Relaxed point defects in SnGeO2F4 (P-1)

Each is one defect in a periodic cell, named by the atoms that it adds and removes. Nearby atoms may have rearranged, and its site needn't be the most stable one. Unless it was free, the lattice is the bulk crystal's, which may come from another functional.

Ge in place of one F atom (F31Ge9O16Sn8, charge +5), loosely relaxed in r2SCAN:
64
Lattice="1.0482 -5.3736 8.1372 -4.2538 3.5289 8.154 -5.2304 -9.063 -0.0471" pbc="T T T"
Ge -2.243 -1.252 2.098
F -3.348 -6.572 2.431
F -0.613 -2.167 2.355
O -3.027 -2.619 2.902
O -5.771 -7.128 2.99
F -4.83 -4.736 3.733
F -2.142 -0.258 3.673
Sn -4.607 -2.76 3.979
Sn 0.414 -2.613 4.062
F -4.697 -9.684 4.359
F -1.815 -5.393 4.568
O -1.147 -3.006 5.126
O -3.685 -7.411 5.159
O -5.966 -3.025 5.609
F -6.177 -7.75 5.672
F -3.583 -2.786 5.915
Ge -4.536 -8.699 5.978
Ge -1.556 -4.377 6.149
F -2.788 -9.526 6.541
F 0.095 -5.049 6.481
F -2.933 -0.39 6.542
O -5.32 -10.037 6.795
O -2.616 -5.48 6.974
O -7.662 -5.245 7.142
O -5.412 -0.72 7.091
Ge -4.902 -2.453 7.17
F -4.867 -4.214 7.553
F -1.463 -3.21 7.65
F -4.324 1.571 7.608
F -4.261 -7.811 7.661
F -6.572 -2.671 8.032
Sn -1.629 -1.179 7.981
Sn -3.996 -5.924 8.25
Sn -9.312 -5.501 8.213
Sn -1.796 -9.588 8.331
F -1.587 -7.621 8.535
O -3.608 -2.066 8.527
F -3.939 -12.371 8.61
F -7.042 -8.402 8.757
O -5.74 -6.025 9.06
O -0.445 -5.399 9.235
O -3.403 -9.835 9.333
F -5.8 -10.617 9.624
F -8.17 -6.11 9.777
F -5.621 -1.148 9.833
F -2.913 -5.789 9.932
Ge -3.998 -11.257 10.155
Ge -6.583 -7.049 10.197
Ge -4.13 -2.306 10.263
F -2.426 -3.01 10.581
F -4.904 -7.857 10.679
O -4.981 -3.695 10.799
O -7.335 -8.18 11.309
F -3.747 -1.122 11.539
F -6.359 -5.809 11.647
Sn -6.432 -3.815 12.115
Sn -1.095 -3.598 12.186
F -6.296 -10.497 12.55
F -3.658 -6.157 12.766
O -2.71 -3.613 13.203
F -5.137 -4.19 13.76
F -7.779 -8.531 13.879
Ge -6.301 -9.502 14.022
Ge -3.468 -4.835 14.189

Ge in place of one F atom (F31Ge9O16Sn8, charge -1), loosely relaxed in r2SCAN:
64
Lattice="1.0482 -5.3736 8.1372 -4.2538 3.5289 8.154 -5.2304 -9.063 -0.0471" pbc="T T T"
Sn -5.219 -9.034 -0.011
Ge -4.995 -5.933 2.054
Ge -2.37 -1.343 2.064
F -3.292 -6.718 2.397
F -0.684 -2.179 2.406
O -5.739 -7.206 2.999
O -3.095 -2.662 2.99
F -4.836 -4.814 3.578
F -2.147 -0.263 3.646
Sn -7.346 -7.299 4.052
Sn -2.154 -7.322 4.108
F -1.931 -5.282 4.376
F -4.638 -9.793 4.522
O -3.809 -7.344 5.031
O -1.016 -2.91 5.091
F -3.463 -3.432 5.487
F -6.2 -7.864 5.703
Ge -1.742 -4.233 5.988
Ge -7.08 -4.149 6.047
Ge -4.474 -8.557 6.091
F -5.514 -5.061 6.328
F 0.001 -4.911 6.449
F -2.906 -0.502 6.448
F -2.746 -9.339 6.459
O -2.466 -5.519 6.869
O -5.126 -9.932 6.975
O -7.873 -5.306 7.096
O -5.348 -0.71 7.184
F -1.688 -2.964 7.538
F -4.311 -7.461 7.566
F -6.956 -2.865 7.619
F -4.278 1.544 7.687
Ge -4.16 -2.267 7.763
Sn -6.649 -9.915 8.101
Sn -1.742 -9.765 8.207
Sn -4.106 -5.188 8.171
F -6.731 -7.916 8.518
F -4.129 -12.388 8.623
F -1.58 -7.775 8.593
O -3.124 -1.133 8.934
O -3.359 -9.978 9.207
O -0.551 -5.469 9.222
O -5.807 -5.584 9.292
F -5.685 -10.527 9.819
F -8.334 -5.984 9.788
F -5.922 -1.214 9.813
F -2.963 -5.961 9.965
Ge -6.6 -6.827 10.153
Ge -4.117 -2.661 10.269
F -4.906 -7.758 10.549
F -2.251 -3.23 10.627
O -7.385 -8.169 10.975
O -4.687 -3.83 11.474
F -3.759 -1.225 11.595
F -6.495 -5.83 11.832
Sn -3.679 -8.151 12.131
Sn -3.706 0.788 12.154
F -6.288 -10.631 12.635
F -3.65 -6.122 12.786
O -5.23 -8.231 13.282
O -2.636 -3.666 13.344
F -7.69 -8.667 13.745
F -5.145 -4.124 13.986
Ge -3.47 -4.901 14.242

Ge in place of one F atom (F31Ge9O16Sn8, charge -3), loosely relaxed in r2SCAN:
64
Lattice="1.0482 -5.3736 8.1372 -4.2538 3.5289 8.154 -5.2304 -9.063 -0.0471" pbc="T T T"
Ge -4.981 -6.027 2.006
F -3.231 -6.919 2.378
F -0.72 -2.193 2.445
Ge -2.806 -4.193 2.57
O -3.282 -2.434 2.779
O -5.687 -7.272 2.983
F -4.525 -4.999 3.587
F -2.158 -0.224 3.557
F -4.619 -9.811 4.526
Sn -4.944 -2.48 4.571
F -1.949 -5.383 4.744
O -3.632 -7.419 5.078
O -1.112 -2.963 5.09
F -6.07 -7.803 5.593
Ge -4.419 -8.637 6.066
F -3.328 -3.235 6.128
Ge -1.779 -4.156 6.229
F -2.668 -0.378 6.332
F -5.444 -4.898 6.426
O -5.084 -1.066 6.411
F -2.774 -9.424 6.48
F -0.139 -5.094 6.525
O -5.189 -9.888 7.032
O -7.845 -5.517 7.046
O -2.57 -5.437 7.152
F -4.346 -7.458 7.576
F -4.327 1.381 7.64
F -6.918 -3.165 7.707
F -1.347 -3.078 7.72
Sn -6.427 -1.026 7.982
Sn -4.252 -5.431 8.088
Sn -1.58 -0.986 8.107
Sn -4.202 3.425 8.148
F -6.783 -7.959 8.502
F -1.541 -7.51 8.465
F -4.219 -3.491 8.498
F -4.006 -12.474 8.574
O -3.213 -1.133 9.054
O -5.837 -5.603 9.174
O -3.068 -10.099 9.341
O -0.422 -5.321 9.266
F -8.26 -6.049 9.733
F -3 -5.705 9.749
F -5.576 -10.538 9.75
Ge -1.355 -6.58 10.023
Ge -6.543 -6.938 10.091
Ge -4.453 -2.103 10.057
F -4.968 -7.736 10.433
F -2.214 -3.156 10.559
O -7.455 -8.15 10.984
O -4.713 -3.598 11.141
F -6.394 -5.851 11.704
F -3.674 -1.189 11.816
Sn -6.313 -12.614 12.064
Sn -6.271 -3.838 12.2
Sn -3.718 0.771 12.238
F -3.552 -5.615 12.301
F -6.114 -10.642 12.656
O -5.833 -8.152 13.31
O -2.529 -3.513 13.385
F -5.055 -4.149 13.885
F -8.034 -8.869 13.975
Ge -3.302 -4.935 14.012
Ge -6.191 -9.524 14.277

Ge in place of one F atom (F31Ge9O16Sn8, charge +2, atomic moments summing to 0.8 μB), loosely relaxed in r2SCAN:
64
Lattice="1.0482 -5.3736 8.1372 -4.2538 3.5289 8.154 -5.2304 -9.063 -0.0471" pbc="T T T"
F -3.289 -6.728 2.42
Ge -2.681 -4.272 2.522
F -0.751 -2.191 2.452
O -5.676 -7.134 3.013
O -3.236 -2.52 2.983
F -2.157 -0.23 3.57
F -4.444 -4.6 3.651
Sn -7.25 -7.29 4.097
F -4.66 -9.772 4.549
F -2.023 -5.313 4.606
O -1.12 -2.928 5.033
O -3.677 -7.408 5.145
F -6.112 -7.76 5.724
F -3.513 -3.178 5.717
Ge -4.452 -8.645 6.109
Ge -7.126 -4.212 6.081
Ge -1.825 -4.085 6.153
F -2.77 -9.521 6.448
F -2.728 -0.365 6.412
F -5.416 -4.957 6.464
F -0.161 -4.921 6.503
O -5.124 -1 6.713
O -7.872 -5.528 6.971
O -5.227 -9.89 7.071
O -2.622 -5.34 7.066
F -4.253 -7.517 7.649
F -6.971 -3.15 7.645
F -1.646 -2.927 7.633
F -4.358 1.43 7.604
Sn -6.691 -1.092 7.892
Sn -4.232 -5.491 8.101
Sn -1.663 -0.904 8.1
Sn -4.216 3.446 8.106
F -4.086 -12.415 8.494
F -6.775 -7.993 8.581
F -4.073 -3.486 8.637
F -1.512 -7.792 8.686
O -5.796 -5.629 9.203
O -0.464 -5.382 9.212
O -3.299 -1.103 9.163
O -3.073 -10.035 9.343
F -5.649 -10.506 9.69
F -8.257 -6.041 9.719
F -2.97 -5.855 9.774
Ge -4.029 -11.389 9.986
Ge -6.581 -6.884 10.141
Ge -1.303 -6.617 10.115
Ge -3.761 -2.428 10.214
F -4.9 -7.699 10.614
F -2.17 -3.22 10.554
O -4.881 -3.479 10.995
O -7.386 -8.143 11.062
F -6.399 -5.77 11.711
F -3.735 -1.234 11.69
Sn -8.937 -8.242 12.188
Sn -6.357 -3.789 12.207
Sn -3.786 -7.983 12.363
F -3.6 -5.972 12.455
F -6.119 -10.643 12.622
O -2.661 -3.651 13.196
O -5.416 -8.233 13.306
F -7.788 -8.791 13.82
F -5.103 -4.178 13.804
Ge -3.381 -4.939 14.125

Ge in place of one F atom (F31Ge9O16Sn8, charge +4, atomic moments summing to 0.8 μB), loosely relaxed in r2SCAN:
64
Lattice="1.0482 -5.3736 8.1372 -4.2538 3.5289 8.154 -5.2304 -9.063 -0.0471" pbc="T T T"
Ge -2.246 -1.251 2.094
F -0.608 -2.166 2.344
F -3.345 -6.584 2.424
O -3.021 -2.63 2.882
O -5.763 -7.143 2.994
F -4.82 -4.759 3.729
F -2.139 -0.267 3.68
Sn -4.596 -2.767 3.973
Sn 0.42 -2.615 4.058
F -4.701 -9.68 4.351
F -1.829 -5.383 4.554
O -1.144 -2.999 5.111
O -3.694 -7.408 5.155
O -5.966 -3.021 5.585
F -6.18 -7.751 5.677
F -3.56 -2.828 5.896
Ge -4.532 -8.702 5.981
Ge -1.567 -4.36 6.146
F -2.796 -9.52 6.524
F 0.088 -5.052 6.471
F -2.943 -0.38 6.535
O -5.321 -10.038 6.793
O -2.621 -5.475 6.968
O -7.673 -5.26 7.141
O -5.419 -0.712 7.093
Ge -4.904 -2.459 7.159
F -4.899 -4.241 7.527
F -4.329 1.578 7.618
F -4.27 -7.813 7.663
F -1.427 -3.229 7.655
F -6.615 -2.673 8.004
Sn -1.622 -1.174 8.003
Sn -9.321 -5.497 8.213
Sn -1.797 -9.58 8.329
Sn -3.995 -5.922 8.253
F -1.617 -7.596 8.522
O -3.604 -2.077 8.53
F -3.948 -12.368 8.614
F -7.013 -8.348 8.753
O -5.733 -6.004 9.085
O -0.45 -5.392 9.24
O -3.401 -9.838 9.334
F -5.775 -10.599 9.67
F -8.174 -6.094 9.788
F -5.621 -1.159 9.838
F -2.913 -5.78 9.951
Ge -3.998 -11.255 10.168
Ge -6.583 -7.047 10.194
Ge -4.123 -2.314 10.267
F -2.409 -3.031 10.585
F -4.901 -7.863 10.67
O -4.97 -3.701 10.819
O -7.333 -8.183 11.304
F -3.74 -1.138 11.56
F -6.362 -5.812 11.663
Sn -6.432 -3.812 12.122
Sn -1.092 -3.601 12.19
F -6.295 -10.504 12.557
F -3.658 -6.15 12.757
O -2.709 -3.602 13.206
F -5.141 -4.171 13.763
F -7.782 -8.534 13.883
Ge -6.294 -9.501 14.034
Ge -3.467 -4.832 14.186

Ge in place of one O atom (F32Ge9O15Sn8, charge +2), loosely relaxed in r2SCAN:
64
Lattice="1.0482 -5.3736 8.1372 -4.2538 3.5289 8.154 -5.2304 -9.063 -0.0471" pbc="T T T"
Ge -4.925 -5.878 2.038
Ge -2.295 -1.35 2.038
F -0.685 -2.192 2.433
F -3.293 -6.712 2.506
O -3.214 -2.531 2.94
O -5.715 -7.148 2.973
F -4.791 -4.775 3.592
F -2.189 -0.238 3.58
Sn -7.299 -7.292 4.053
Sn -2.24 -7.147 4.361
F -2.027 -5.125 4.498
F -4.665 -9.766 4.56
O -1.089 -2.777 5.105
O -3.908 -7.257 5.273
F -3.539 -3.215 5.646
F -6.25 -7.847 5.729
Ge -4.528 -8.674 6.084
Ge -1.842 -4.009 6.095
Ge -4.471 0.605 6.316
F -2.776 -9.32 6.476
F -5.469 -5.034 6.504
F -0.124 -4.779 6.523
F -2.833 -0.318 6.569
O -2.561 -5.366 6.939
O -5.307 -0.823 6.879
O -7.881 -5.372 7.049
O -5.208 -9.906 7.092
F -6.922 -2.995 7.593
F -1.701 -2.91 7.63
F -4.35 -7.47 7.75
F -4.158 1.593 7.792
Sn -4.166 -5.495 7.979
Sn -4.162 -14.293 8.126
Sn -6.797 -9.949 8.139
Sn -6.827 -0.994 8.11
F -4.169 -3.488 8.363
F -4.068 -12.328 8.601
F -1.387 -7.891 8.648
F -6.705 -7.834 8.6
O -3.22 -1.052 9.118
O -3.079 -9.999 9.223
O -0.529 -5.454 9.212
O -5.516 -5.519 9.589
F -5.564 -10.413 9.748
F -8.14 -5.958 9.718
F -2.994 -5.728 9.705
F -5.6 -1.717 9.694
Ge -3.836 -2.387 10.047
Ge -6.652 -6.956 10.243
F -4.994 -7.821 10.509
F -2.104 -3.082 10.532
O -7.487 -8.319 10.982
Ge -4.722 -4.527 10.972
F -3.879 -1.37 11.658
F -6.59 -6.027 11.797
F -4.041 -5.886 12.027
Sn -3.721 -8.161 12.143
Sn -3.749 0.745 12.215
F -6.261 -10.66 12.694
O -2.792 -3.867 13.079
O -5.281 -8.251 13.246
F -7.735 -8.67 13.797
Ge -6.08 -9.494 14.204
F -5.06 -3.866 14.17

Ge in place of one O atom (F32Ge9O15Sn8, charge +4), loosely relaxed in r2SCAN:
64
Lattice="1.0482 -5.3736 8.1372 -4.2538 3.5289 8.154 -5.2304 -9.063 -0.0471" pbc="T T T"
Sn -5.229 -9.011 -0.007
Ge -2.16 -1.512 2.1
F -3.232 -6.776 2.416
F -0.567 -2.315 2.444
O -5.769 -7.26 2.824
O -3.208 -2.61 2.924
F -4.832 -4.948 3.547
F -2.046 -0.347 3.631
Sn -4.767 -2.978 3.993
Sn -4.652 -11.686 4.143
Sn -7.233 -7.372 4.05
Sn -2.262 -7.204 4.134
F -4.638 -9.655 4.526
F -1.929 -5.269 4.562
O -1.091 -2.814 5.117
O -3.852 -7.198 5.198
F -3.538 -3.328 5.632
F -6.235 -7.796 5.754
Ge -4.441 -8.569 6.096
Ge -7.14 -4.185 6.109
Ge -1.838 -4.024 6.143
Ge -4.513 0.379 6.189
F -2.738 -9.321 6.425
F -2.834 -0.382 6.376
F -5.455 -5.04 6.542
F -0.17 -4.828 6.557
O -5.124 -9.888 7.003
O -5.294 -0.945 6.989
O -7.892 -5.451 7.056
O -2.583 -5.276 7.144
F -4.241 1.568 7.498
F -6.919 -3.043 7.639
F -1.807 -2.809 7.629
F -4.25 -7.473 7.71
Sn -6.736 -9.864 7.997
Sn -1.612 -9.929 8.057
Sn -4.241 -5.468 8.067
F -4.102 -12.379 8.519
F -1.349 -7.965 8.645
F -6.63 -7.812 8.576
F -4.252 -3.342 8.876
O -3.167 -0.649 8.99
O -3.139 -10.028 9.218
O -0.549 -5.574 9.233
O -5.48 -5.549 9.6
F -5.67 -10.506 9.679
F -8.154 -5.994 9.713
F -5.629 -1.519 9.807
Ge -3.867 -1.88 9.923
Ge -3.977 -11.309 10.067
F -3.017 -5.492 10.071
Ge -6.58 -6.892 10.194
F -4.93 -7.821 10.53
F -2.572 -3.022 10.588
O -7.369 -8.135 11.141
Ge -4.128 -4.689 11.307
F -3.892 -1.21 11.601
F -6.529 -5.699 11.799
F -3.995 -6.215 12.403
F -6.33 -10.8 12.693
O -2.856 -4.137 12.807
O -5.294 -8.393 13.23
F -5.12 -4.125 13.832
F -7.744 -8.694 13.892

Ge in place of one O atom (F32Ge9O15Sn8, charge +3, atomic moments summing to 0.9 μB), loosely relaxed in r2SCAN:
64
Lattice="1.0482 -5.3736 8.1372 -4.2538 3.5289 8.154 -5.2304 -9.063 -0.0471" pbc="T T T"
Ge -2.285 -1.436 2.07
F -3.373 -6.745 2.44
F -0.644 -2.233 2.455
O -5.871 -7.178 2.869
O -3.161 -2.655 2.962
F -4.839 -4.873 3.572
F -2.22 -0.271 3.579
Sn -4.736 -2.89 4.037
Sn -4.7 -11.697 4.089
Sn -7.352 -7.317 4.078
Sn -2.235 -6.925 4.253
F -4.537 -9.65 4.458
F -2.077 -4.923 4.509
O -3.866 -7.157 5.228
O -1.064 -2.658 5.194
F -6.209 -7.83 5.712
F -3.545 -3.166 5.742
Ge -4.443 -8.595 6.034
Ge -1.839 -3.919 6.138
Ge -4.51 0.499 6.258
F -2.729 -9.319 6.393
F -2.826 -0.376 6.437
F -5.449 -5.017 6.533
F -0.161 -4.764 6.52
O -5.117 -9.9 6.967
O -2.556 -5.281 7.004
O -5.282 -0.88 7.013
O -7.897 -5.405 7.062
F -6.928 -3.022 7.635
F -4.25 -7.528 7.704
F -1.766 -2.85 7.696
F -4.196 1.554 7.71
Sn -6.73 -9.882 7.969
Sn -4.168 -5.544 7.981
Sn -4.193 -14.359 8.126
Sn -1.607 -9.904 8.056
F -4.122 -12.361 8.55
F -6.657 -7.84 8.531
F -1.401 -7.929 8.646
F -4.174 -3.462 8.878
O -3.153 -0.743 9.006
O -3.141 -10.014 9.209
O -0.551 -5.529 9.219
O -5.525 -5.615 9.466
F -5.654 -10.439 9.659
F -8.141 -6.007 9.728
F -3.021 -5.851 9.762
F -5.593 -1.661 9.79
Ge -3.818 -1.982 9.952
Ge -3.973 -11.288 10.109
Ge -6.618 -6.983 10.163
F -4.948 -7.825 10.53
F -2.486 -3.033 10.602
Ge -4.596 -4.948 11.046
O -7.427 -8.236 11.078
F -3.937 -1.252 11.616
F -6.316 -5.891 11.703
F -3.863 -6.174 12.399
F -6.302 -10.69 12.699
O -2.829 -3.878 13.08
O -5.276 -8.322 13.262
F -7.746 -8.658 13.846
F -5.11 -4.009 14.049
Ge -6.101 -9.521 14.227

Ge in place of one O atom (F32Ge9O15Sn8, charge +1, atomic moments summing to 0.8 μB), loosely relaxed in r2SCAN:
64
Lattice="1.0482 -5.3736 8.1372 -4.2538 3.5289 8.154 -5.2304 -9.063 -0.0471" pbc="T T T"
Sn -5.206 -9.01 -0.021
Ge -2.321 -1.408 2.019
F -3.329 -6.683 2.441
F -0.658 -2.202 2.424
O -5.74 -7.147 2.968
O -3.148 -2.631 2.957
F -4.799 -4.777 3.565
F -2.227 -0.251 3.552
Sn -4.712 -2.774 4.072
Sn -2.246 -7.089 4.308
F -4.647 -9.728 4.53
F -2.045 -5.053 4.5
O -3.903 -7.234 5.238
O -1.05 -2.738 5.163
F -6.263 -7.849 5.687
F -3.512 -3.207 5.715
Ge -4.543 -8.631 6.059
Ge -1.815 -3.986 6.123
F -2.808 -9.326 6.445
F -5.466 -5.08 6.485
F -0.115 -4.81 6.517
F -2.836 -0.386 6.516
O -2.541 -5.36 6.942
O -5.31 -0.871 7.008
O -5.232 -9.871 7.06
O -7.868 -5.405 7.056
F -6.963 -3.015 7.607
F -4.357 -7.463 7.707
F -1.688 -2.901 7.67
F -4.199 1.534 7.665
Sn -4.163 -5.485 7.978
Sn -6.819 -9.911 8.121
Sn -1.596 -9.9 8.08
F -4.183 -3.488 8.323
F -4.112 -12.385 8.588
F -1.424 -7.892 8.612
F -6.672 -7.822 8.622
O -3.239 -0.963 9.118
O -3.182 -10.003 9.162
O -0.504 -5.505 9.224
O -5.518 -5.459 9.542
F -2.954 -5.936 9.643
F -5.619 -10.401 9.742
F -8.118 -5.954 9.73
F -5.688 -1.511 9.712
Ge -3.936 -2.259 10.042
Ge -3.929 -11.258 10.147
Ge -6.582 -6.898 10.26
F -2.149 -3.056 10.53
F -4.921 -7.727 10.559
Ge -4.644 -4.427 10.944
O -7.442 -8.243 11.003
F -3.878 -1.237 11.693
F -6.479 -5.98 11.822
Sn -1.075 -3.609 12.188
Sn -3.731 0.793 12.217
F -3.724 -6.149 12.638
F -6.286 -10.675 12.685
O -2.802 -3.813 13.095
O -5.268 -8.316 13.256
F -7.736 -8.681 13.81
F -5.109 -3.997 14.089
Ge -6.086 -9.527 14.203
Ge -3.467 -4.924 14.311

Sn in place of one F atom (F31Ge8O16Sn9, charge +1), loosely relaxed in r2SCAN:
64
Lattice="1.0482 -5.3736 8.1372 -4.2538 3.5289 8.154 -5.2304 -9.063 -0.0471" pbc="T T T"
Sn -2.556 -4.208 2.278
F -3.286 -6.686 2.453
F -0.711 -2.1 2.587
O -5.671 -7.026 3.005
O -3.19 -2.364 3.203
F -4.618 -4.378 3.717
F -2.147 -0.085 3.674
Sn -4.686 -11.735 4.139
Sn -2.136 -7.277 4.056
Sn -7.235 -7.144 4.087
Sn -4.796 -2.437 4.436
F -4.745 -9.706 4.518
F -1.981 -5.3 4.664
O -3.676 -7.342 5.188
O -1.086 -2.921 5.174
F -6.074 -7.636 5.686
F -3.491 -3.378 5.814
Ge -4.449 -8.627 6.107
Ge -7.152 -4.329 6.213
Ge -1.824 -4.139 6.212
O -4.717 -1.182 6.208
F -2.866 -9.584 6.272
F -2.614 -0.055 6.446
F -5.439 -5.101 6.51
F -0.158 -4.982 6.549
O -7.943 -5.72 6.945
O -5.285 -9.865 7.033
O -2.562 -5.403 7.174
Sn -6.456 -1.434 7.424
F -4.496 1.347 7.501
F -4.255 -7.543 7.681
F -1.691 -2.933 7.691
F -7.024 -3.521 7.869
Sn -4.214 -5.523 8.148
Sn -1.706 -0.894 8.074
Sn -4.242 3.364 8.153
F -4.159 -12.464 8.505
F -4.158 -3.484 8.638
F -6.748 -8.029 8.703
F -1.5 -7.788 8.943
O -3.382 -1.081 9.098
O -3.177 -10.012 9.257
O -5.765 -5.673 9.267
O -0.443 -5.365 9.305
F -5.749 -10.486 9.672
F -8.241 -6.089 9.732
F -2.962 -5.777 9.81
Ge -4.08 -11.309 9.925
Ge -6.557 -6.903 10.227
Ge -3.833 -2.365 10.216
Ge -1.327 -6.526 10.264
F -2.213 -3.131 10.532
F -4.922 -7.668 10.814
O -4.863 -3.466 11.052
O -7.369 -8.126 11.195
F -6.48 -5.728 11.741
F -3.713 -1.181 11.695
F -3.73 -5.713 12.155
F -6.107 -10.505 12.648
O -2.682 -3.488 13.113
O -5.363 -8.204 13.697
F -5.118 -4.282 13.799
F -7.783 -8.85 13.907
Ge -3.329 -4.877 13.917

Sn in place of one F atom (F31Ge8O16Sn9, charge +3), loosely relaxed in r2SCAN:
64
Lattice="1.0482 -5.3736 8.1372 -4.2538 3.5289 8.154 -5.2304 -9.063 -0.0471" pbc="T T T"
Sn -5.212 -9.037 0.018
Ge -2.346 -1.329 2.048
Ge -5.039 -5.938 2.056
F -3.323 -6.66 2.43
F -0.661 -2.165 2.435
O -3.112 -2.67 2.893
O -5.746 -7.218 3.01
F -4.879 -4.803 3.639
F -2.217 -0.305 3.633
Sn -4.672 -11.611 4.044
Sn -2.13 -7.25 4.022
Sn -7.322 -7.375 4.079
F -4.611 -9.639 4.483
F -1.893 -5.244 4.52
O -1.008 -2.836 5.143
O -3.66 -7.331 5.192
F -3.425 -3.19 5.614
F -6.158 -7.832 5.727
Ge -7.125 -4.3 5.991
Ge -4.455 -8.619 6.085
Ge -1.684 -4.158 6.072
F -5.472 -5.281 6.397
F -2.767 -9.439 6.528
F -0.053 -4.931 6.487
F -2.921 -0.536 6.595
O -5.225 -9.93 6.975
O -2.573 -5.357 6.996
O -7.864 -5.38 7.114
O -5.381 -0.823 7.156
Sn -4.686 -2.748 7.422
F -1.685 -2.99 7.607
F -4.25 -7.6 7.698
F -4.351 1.512 7.659
F -6.897 -2.847 7.826
Sn -6.77 -10.035 8.114
Sn -4.171 -5.609 8.055
Sn -1.765 -9.728 8.303
F -4.095 -12.382 8.624
F -6.815 -8.049 8.604
F -1.508 -7.759 8.55
O -3.31 -1.45 8.987
O -5.767 -5.633 9.15
O -0.542 -5.431 9.247
O -3.369 -9.926 9.307
F -5.742 -10.535 9.795
F -8.241 -5.983 9.775
F -2.999 -5.914 9.759
F -5.659 -1.359 9.804
Ge -6.595 -6.835 10.122
Ge -3.928 -2.212 10.454
F -4.929 -7.702 10.58
F -2.316 -3.116 10.688
O -4.835 -3.582 10.977
O -7.354 -8.104 11.087
F -6.393 -5.72 11.679
F -3.679 -1.116 11.824
Sn -3.669 -8.173 12.074
F -6.265 -10.64 12.604
F -3.625 -6.209 12.811
O -2.662 -3.736 13.293
O -4.939 -8.375 13.624
F -7.585 -8.649 13.763
F -5.118 -4.212 13.803
Ge -3.466 -4.943 14.262

Sn in place of one F atom (F31Ge8O16Sn9, charge +5), loosely relaxed in r2SCAN:
64
Lattice="1.0482 -5.3736 8.1372 -4.2538 3.5289 8.154 -5.2304 -9.063 -0.0471" pbc="T T T"
Ge -2.239 -1.251 2.085
F -0.609 -2.174 2.326
F -3.347 -6.603 2.378
O -3.013 -2.654 2.847
O -5.753 -7.195 2.978
F -4.839 -4.827 3.722
F -2.143 -0.303 3.688
Sn -4.605 -2.842 3.896
Sn 0.438 -2.604 4.034
Sn -2.108 1.73 4.068
F -4.678 -9.685 4.372
F -1.874 -5.358 4.534
O -3.707 -7.396 5.148
O -1.098 -2.991 5.106
O -5.968 -3.07 5.495
F -6.189 -7.783 5.698
F -3.485 -3.083 5.728
Ge -4.513 -8.703 5.991
Ge -1.587 -4.347 6.112
F -2.805 -9.487 6.55
F 0.068 -5.029 6.483
F -3.04 -0.553 6.585
O -5.31 -10.035 6.814
O -2.598 -5.478 6.976
O -7.666 -5.224 7.15
Sn -4.783 -2.349 7.11
O -5.485 -0.518 7.187
F -4.88 -4.223 7.645
F -1.51 -3.18 7.614
F -4.255 1.632 7.625
F -4.282 -7.799 7.665
F -6.721 -2.607 7.915
Sn -1.579 -1.148 8.043
Sn -9.322 -5.45 8.21
Sn -3.974 -5.919 8.252
Sn -1.849 -9.56 8.384
F -1.649 -7.574 8.522
F -3.995 -12.325 8.586
F -7.002 -8.338 8.708
O -3.471 -1.939 8.669
O -5.714 -5.994 9.085
O -0.449 -5.382 9.24
O -3.452 -9.822 9.381
F -5.81 -10.617 9.704
F -8.17 -6.067 9.777
F -5.622 -1.225 9.816
F -2.916 -5.79 9.961
Ge -4.01 -11.284 10.173
Ge -6.588 -7.017 10.183
Ge -4.072 -2.317 10.334
F -4.907 -7.864 10.639
F -2.394 -3.085 10.64
O -4.961 -3.697 10.827
O -7.336 -8.191 11.247
F -3.723 -1.145 11.613
F -6.367 -5.806 11.661
Sn -6.459 -3.801 12.097
F -6.303 -10.551 12.562
F -3.659 -6.284 12.909
O -2.686 -3.647 13.208
F -5.146 -4.109 13.722
F -7.76 -8.525 13.845
Ge -6.292 -9.507 14.009
Ge -3.512 -4.76 14.229

Sn in place of one F atom (F31Ge8O16Sn9, charge -1), relaxed in r2SCAN:
64
Lattice="1.0482 -5.3736 8.1372 -4.2538 3.5289 8.154 -5.2304 -9.063 -0.0471" pbc="T T T"
Sn -5.219 -9.018 -0.009
Ge -4.999 -5.92 2.051
Ge -2.347 -1.324 2.1
F -3.292 -6.694 2.399
F -0.669 -2.197 2.383
O -5.722 -7.196 3.006
O -3.074 -2.669 2.985
F -4.839 -4.797 3.571
F -2.077 -0.279 3.693
Sn -7.311 -7.301 4.081
Sn -2.177 -7.298 4.141
F -1.929 -5.253 4.281
F -4.66 -9.792 4.506
O -3.849 -7.351 5.041
O -1.009 -2.899 5.063
F -3.449 -3.43 5.457
F -6.214 -7.852 5.749
Ge -1.722 -4.234 5.938
Ge -7.076 -4.144 6.038
Ge -4.499 -8.613 6.06
F -5.516 -5.061 6.317
F -2.779 -9.369 6.407
F -2.936 -0.464 6.449
F 0.027 -4.867 6.452
O -2.44 -5.551 6.758
O -5.184 -9.963 6.957
O -7.865 -5.286 7.107
O -5.427 -0.642 7.127
F -1.743 -2.969 7.503
F -4.276 -7.55 7.578
F -7.005 -2.819 7.602
Sn -4.262 -2.412 7.712
F -4.28 1.566 7.683
Sn -6.687 -9.902 8.119
Sn -1.784 -9.704 8.183
Sn -4.069 -5.368 8.161
F -6.701 -7.896 8.52
F -4.137 -12.372 8.624
F -1.647 -7.719 8.597
O -3.137 -1.108 8.974
O -3.389 -9.952 9.201
O -0.555 -5.459 9.228
O -5.825 -5.56 9.289
F -5.891 -1.231 9.702
F -5.693 -10.535 9.821
F -8.359 -5.982 9.799
F -2.931 -5.904 10.094
Ge -6.616 -6.796 10.155
Ge -4.047 -2.706 10.378
F -4.9 -7.715 10.53
F -2.205 -3.268 10.648
O -7.368 -8.159 10.972
O -4.702 -3.884 11.527
F -3.705 -1.252 11.671
F -6.533 -5.812 11.834
Sn -3.681 -8.128 12.102
Sn -3.692 0.778 12.136
F -6.286 -10.624 12.633
F -3.635 -6.117 12.78
O -5.209 -8.224 13.286
O -2.64 -3.64 13.328
F -7.678 -8.65 13.725
F -5.165 -4.058 14.002
Ge -3.491 -4.864 14.229
